Relaxed structures: Fd-3m C(111) on P42/mnm MnO2(101)

4 cells of C(111) on 1 of MnO2(101), with [1-21] along [010]; the film is strained by +4.0% and +0.5% in the plane and −0.2% along its normal. The learned potential PET-MAD placed the film on the substrate, for up to three pairs of terminations. DFT then relaxed up to 6 Å on each side of the interface, with the rest of the substrate held and the rest of the film rigid, and the same atoms of each slab alone.

The interface (56 C, 4 H, 18 Mn and 36 O atoms), relaxed in r2SCAN+rVV10:
114
Lattice="4.3807 0 0 0 5.233 0 0 0 50.4" pbc="T T F"
O 2.945 0.725 7.184
O 3.626 3.343 7.184
Mn 4.065 1.873 8.041
Mn 2.502 4.49 8.042
O 0.801 0.571 8.714
O 1.389 3.188 8.718
O 3.489 1.968 9.762
O 3.084 4.584 9.763
Mn 0.042 0.486 10.444
Mn 2.149 3.102 10.446
O 1.324 1.613 11.196
O 0.868 4.23 11.196
O 3.535 0.419 12.122
O 3.038 3.035 12.122
Mn 2.19 1.545 12.866
Mn 0 4.162 12.866
O 1.333 0.045 13.595
O 0.857 2.661 13.595
O 3.047 1.479 14.533
O 3.524 4.096 14.533
Mn 0 2.596 15.262
Mn 2.19 5.212 15.262
O 0.857 1.096 15.991
O 1.333 3.712 15.991
O 3.524 2.53 16.929
O 3.047 5.147 16.929
Mn 0 1.03 17.658
Mn 2.19 3.647 17.658
O 1.333 2.146 18.388
O 0.857 4.763 18.388
O 3.524 0.964 19.325
O 3.047 3.581 19.325
Mn 2.19 2.081 20.055
Mn 0 4.697 20.055
O 1.333 0.581 20.784
O 0.857 3.197 20.784
O 3.047 2.015 21.721
O 3.524 4.632 21.721
Mn 2.19 0.515 22.451
Mn 0 3.131 22.451
O 0.869 1.644 23.184
O 1.322 4.26 23.184
O 3.071 0.431 24.094
O 3.498 3.047 24.092
Mn 0.025 1.575 24.83
Mn 2.166 4.194 24.83
O 0.915 0.124 25.578
O 1.271 2.74 25.579
O 3.444 1.45 26.488
O 3.134 4.063 26.485
Mn 2.291 2.634 27.242
Mn 4.273 0.021 27.253
O 1.177 1.252 28.001
O 1.043 3.907 27.997
C 3.348 0.007 29.345
C 3.273 2.618 29.348
C 1.135 1.297 29.4
C 1.113 3.927 29.396
C 2.595 3.93 29.835
C 2.602 1.307 29.851
C 0.374 2.614 29.863
C 0.394 5.232 29.901
C 2.6 1.303 31.416
C 0.391 2.61 31.417
C 2.599 3.93 31.411
C 0.404 5.232 31.436
C 4.052 1.307 31.935
C 1.865 2.616 31.916
C 4.054 3.922 31.93
C 1.868 5.232 31.93
C 4.061 1.306 33.468
C 1.87 2.615 33.468
C 4.061 3.923 33.468
C 1.87 5.231 33.468
C 1.139 1.306 33.981
C 3.33 2.615 33.981
C 1.139 3.923 33.981
C 3.33 5.231 33.981
C 1.14 1.306 35.519
C 3.331 2.615 35.519
C 1.14 3.923 35.519
C 3.331 5.231 35.519
C 2.6 1.306 36.032
C 0.409 2.615 36.032
C 2.6 3.923 36.032
C 0.409 5.231 36.032
C 2.6 1.306 37.57
C 0.41 2.615 37.57
C 2.6 3.923 37.57
C 0.41 5.231 37.57
C 4.06 1.306 38.083
C 1.87 2.615 38.083
C 4.06 3.923 38.083
C 1.87 5.231 38.083
C 4.066 1.306 39.616
C 1.875 2.614 39.616
C 4.066 3.922 39.616
C 1.875 5.23 39.616
C 1.146 1.306 40.128
C 3.336 2.614 40.128
C 1.146 3.922 40.128
C 3.336 5.23 40.128
C 1.151 1.306 41.667
C 3.341 2.614 41.667
C 1.151 3.923 41.667
C 3.341 5.231 41.667
C 2.614 1.306 42.149
C 0.423 2.614 42.149
C 2.614 3.923 42.149
C 0.423 5.231 42.149
H 2.619 1.306 43.247
H 0.429 2.614 43.247
H 2.619 3.922 43.247
H 0.429 5.231 43.247

The slab of P42/mnm MnO2(101) alone (18 Mn and 36 O atoms), relaxed in r2SCAN+rVV10:
54
Lattice="4.3807 0 0 0 5.233 0 0 0 34.56" pbc="T T F"
O 2.945 0.725 6.803
O 3.626 3.343 6.804
Mn 4.065 1.873 7.661
Mn 2.502 4.49 7.662
O 0.801 0.571 8.334
O 1.389 3.188 8.338
O 3.489 1.968 9.382
O 3.084 4.584 9.382
Mn 0.042 0.486 10.064
Mn 2.149 3.102 10.066
O 1.324 1.613 10.815
O 0.868 4.23 10.816
O 3.535 0.419 11.742
O 3.038 3.035 11.742
Mn 2.19 1.545 12.486
Mn 0 4.162 12.486
O 1.333 0.045 13.215
O 0.857 2.661 13.215
O 3.047 1.479 14.152
O 3.524 4.096 14.152
Mn 0 2.596 14.882
Mn 2.19 5.212 14.882
O 0.857 1.096 15.611
O 1.333 3.712 15.611
O 3.524 2.53 16.549
O 3.047 5.147 16.549
Mn 0 1.03 17.278
Mn 2.19 3.647 17.278
O 1.333 2.146 18.008
O 0.857 4.763 18.008
O 3.524 0.964 18.945
O 3.047 3.581 18.945
Mn 2.19 2.081 19.674
Mn 0 4.697 19.674
O 1.333 0.581 20.404
O 0.857 3.197 20.404
O 3.047 2.015 21.341
O 3.524 4.632 21.341
Mn 2.19 0.515 22.071
Mn 0 3.131 22.071
O 0.85 1.634 22.8
O 1.341 4.251 22.8
O 3.049 0.449 23.735
O 3.522 3.066 23.736
Mn 4.332 1.572 24.475
Mn 2.239 4.189 24.475
O 0.867 0.069 25.156
O 1.323 2.686 25.156
O 3.517 1.498 26.134
O 3.055 4.113 26.134
Mn 2.028 2.576 26.787
Mn 0.162 5.193 26.787
O 1.295 1.151 27.538
O 0.894 3.768 27.538

The strained slab of Fd-3m C(111) alone (56 C and 4 H atoms), relaxed in r2SCAN+rVV10:
60
Lattice="4.3807 0 0 0 5.233 0 0 0 28" pbc="T T F"
C 3.286 0.062 7.185
C 1.097 1.369 7.188
C 3.287 2.678 7.187
C 1.095 3.986 7.186
C 0.372 0.061 7.456
C 2.562 1.37 7.459
C 0.372 2.677 7.457
C 2.561 3.987 7.456
C 0.398 0.059 9.133
C 2.589 1.368 9.131
C 0.399 2.675 9.129
C 2.588 3.984 9.133
C 1.859 0.059 9.619
C 4.05 1.367 9.62
C 1.86 2.677 9.62
C 4.05 3.983 9.619
C 1.865 0.061 11.169
C 4.055 1.369 11.169
C 1.865 2.677 11.169
C 4.055 3.986 11.169
C 3.324 0.061 11.682
C 1.134 1.369 11.682
C 3.324 2.677 11.682
C 1.134 3.986 11.682
C 3.325 0.061 13.22
C 1.135 1.369 13.22
C 3.325 2.677 13.22
C 1.135 3.986 13.22
C 0.404 0.061 13.733
C 2.594 1.369 13.733
C 0.404 2.677 13.733
C 2.594 3.986 13.733
C 0.405 0.061 15.271
C 2.595 1.369 15.271
C 0.405 2.677 15.271
C 2.595 3.986 15.271
C 1.864 0.061 15.784
C 4.054 1.369 15.784
C 1.864 2.677 15.784
C 4.054 3.986 15.784
C 1.87 0.06 17.318
C 4.06 1.368 17.318
C 1.87 2.677 17.318
C 4.06 3.985 17.318
C 3.331 0.06 17.829
C 1.14 1.368 17.829
C 3.331 2.677 17.829
C 1.14 3.985 17.829
C 3.336 0.061 19.368
C 1.145 1.369 19.368
C 3.336 2.677 19.368
C 1.145 3.985 19.368
C 0.418 0.061 19.85
C 2.608 1.369 19.85
C 0.418 2.677 19.85
C 2.608 3.985 19.85
H 0.423 0.06 20.949
H 2.613 1.369 20.949
H 0.423 2.677 20.949
H 2.613 3.985 20.949
